Relaxed structures: R-3m RbHoO2(0001) on Pnma SrGd2O4(100)

4 cells of RbHoO2(0001) on 1 of SrGd2O4(100), with [11-20] along [010]; the film is strained by +0.4% and +0.1% in the plane and −0.1% along its normal. The learned potential PET-MAD placed the film on the substrate, for up to three pairs of terminations. DFT then relaxed up to 6 Å on each side of the interface, with the rest of the substrate held and the rest of the film rigid, and the same atoms of each slab alone.

The interface (16 Gd, 12 Ho, 56 O, 12 Rb and 8 Sr atoms), relaxed in r2SCAN+rVV10:
104
Lattice="3.4505 0 0 0 11.9805 0 0 0 53.76" pbc="T T F"
Sr 0.867 7.939 7.107
O 2.589 9.642 7.342
O 2.587 6.229 8.021
Gd 0.861 10.694 8.552
O 0.863 0.871 8.731
Gd 0.864 4.712 8.752
O 2.589 3.558 9.341
O 0.864 8.555 9.534
Gd 2.588 1.353 9.994
O 2.588 11.008 10.097
Gd 2.589 7.381 10.159
O 0.861 5.789 10.617
O 0.863 2.147 11.51
Sr 0.864 10.271 11.848
Sr 2.588 4.106 11.897
O 2.588 8.071 12.24
O 2.588 11.764 13.049
Gd 0.863 7.316 13.527
Gd 0.863 1.348 13.612
O 0.863 5.039 13.632
O 2.588 2.597 14.252
O 0.863 9.384 14.467
O 2.588 6.941 15.088
Gd 2.588 10.633 15.107
Gd 2.588 4.664 15.192
O 0.863 0.216 15.671
O 0.863 3.839 16.514
Sr 2.588 1.79 16.873
Sr 0.863 7.78 16.873
O 2.588 9.829 17.233
O 2.588 6.207 18.076
Gd 0.863 4.642 18.639
Gd 0.863 10.654 18.555
O 0.863 0.951 18.659
O 2.588 3.394 19.279
O 0.863 8.587 19.494
Gd 2.588 7.338 20.134
O 2.588 11.03 20.115
Gd 2.588 1.326 20.219
O 0.863 5.774 20.698
O 0.863 2.119 21.505
Sr 2.589 4.267 21.852
Sr 0.864 10.119 21.86
O 2.59 8.19 22.339
O 2.59 11.793 23.089
Gd 0.866 1.478 23.638
O 0.866 5.111 23.636
O 2.591 2.722 23.924
Gd 0.866 7.381 23.866
O 0.866 9.549 24.666
Gd 2.591 10.878 25.005
Gd 2.592 4.566 25.118
O 2.591 6.846 25.282
O 0.866 0.301 25.791
O 0.868 3.633 26.374
Sr 2.596 1.997 27.305
Rb 0.868 6.1 27.66
Rb 0.882 9.604 27.678
O 0.877 1.757 29.323
O 2.601 4.856 29.573
O 2.603 10.668 29.607
O 0.878 7.799 29.726
Ho 2.603 0.747 30.588
Ho 0.877 3.779 30.572
Ho 2.602 6.765 30.775
Ho 0.877 9.758 30.818
O 2.602 2.733 31.684
O 0.878 11.827 31.776
O 0.877 5.716 31.858
O 2.603 8.785 31.951
Rb 0.876 1.776 33.922
Rb 2.601 4.771 33.922
Rb 0.876 7.766 33.922
Rb 2.601 10.761 33.922
O 2.601 0.777 36.019
O 0.876 3.772 36.019
O 2.601 6.768 36.019
O 0.876 9.763 36.019
Ho 2.601 2.774 37.155
Ho 0.876 5.769 37.155
Ho 2.601 8.764 37.155
Ho 0.876 11.759 37.155
O 0.876 1.776 38.291
O 2.601 4.771 38.291
O 0.876 7.766 38.291
O 2.601 10.761 38.291
Rb 2.601 0.777 40.387
Rb 0.876 3.772 40.387
Rb 2.601 6.768 40.387
Rb 0.876 9.763 40.387
O 0.87 5.795 42.436
O 0.87 11.785 42.436
O 2.596 2.732 42.487
O 2.596 8.723 42.487
Ho 2.597 4.753 43.561
Ho 2.597 10.743 43.561
Ho 0.871 1.784 43.707
Ho 0.871 7.774 43.707
O 0.873 3.82 44.698
O 0.873 9.81 44.698
O 2.598 0.7 44.804
O 2.598 6.69 44.804
Rb 0.874 5.621 46.641
Rb 0.874 11.612 46.641

The strained slab of R-3m RbHoO2(0001) alone (12 Ho, 24 O and 12 Rb atoms), relaxed in r2SCAN+rVV10:
48
Lattice="3.4505 0 0 0 11.9805 0 0 0 32" pbc="T T F"
Rb 0.894 5.909 6.603
Rb 0.893 11.9 6.603
O 2.618 4.852 8.364
O 2.618 10.842 8.364
O 0.893 1.721 8.479
O 0.893 7.711 8.479
Ho 0.893 3.755 9.466
Ho 0.893 9.745 9.466
Ho 2.618 0.792 9.614
Ho 2.618 6.782 9.614
O 2.618 2.817 10.646
O 2.618 8.807 10.646
O 0.893 5.737 10.702
O 0.893 11.727 10.702
Rb 0.894 1.778 12.769
Rb 2.62 4.773 12.769
Rb 0.894 7.768 12.769
Rb 2.62 10.763 12.769
O 2.62 0.779 14.866
O 0.894 3.775 14.866
O 2.62 6.77 14.866
O 0.894 9.765 14.866
Ho 2.62 2.776 16.002
Ho 0.894 5.771 16.002
Ho 2.62 8.766 16.002
Ho 0.894 11.761 16.002
O 0.894 1.778 17.138
O 2.62 4.773 17.138
O 0.894 7.768 17.138
O 2.62 10.763 17.138
Rb 2.62 0.779 19.235
Rb 0.894 3.775 19.235
Rb 2.62 6.77 19.235
Rb 0.894 9.765 19.235
O 2.615 2.735 21.335
O 0.889 5.797 21.284
O 2.615 8.725 21.335
O 0.889 11.787 21.284
Ho 2.616 4.755 22.409
Ho 2.616 10.745 22.409
Ho 0.89 1.786 22.554
Ho 0.89 7.776 22.554
O 0.891 3.822 23.545
O 0.891 9.812 23.545
O 2.617 0.702 23.651
O 2.617 6.692 23.651
Rb 0.892 5.624 25.488
Rb 0.892 11.614 25.488
